Relaxed crystal structures

MgPt8 (I4/mmm), relaxed in r2SCAN:
{"group": "I4/mmm", "cell": {"a": 8.343, "c": 3.933}, "sites": [["Mg", "2a", 0, 0, 0], ["Pt", "8h", 0.3358, 0.3358, 0], ["Pt", "8i", 0.3302, 0, 0]]}

Pd4Pt4Ga (I4/mmm), relaxed in r2SCAN:
{"group": "I4/mmm", "cell": {"a": 8.263, "c": 3.943}, "sites": [["Ga", "2a", 0, 0, 0], ["Pt", "8h", 0.3358, 0.3358, 0], ["Pd", "8i", 0.3299, 0, 0]]}

Pt8Al (P-31m), relaxed in r2SCAN:
{"group": "P-31m", "cell": {"a": 4.827, "c": 6.723}, "sites": [["Al", "1a", 0, 0, 0], ["Pt", "2c", "1/3", "2/3", 0], ["Pt", "6k", 0.3284, 0, 0.3274]]}
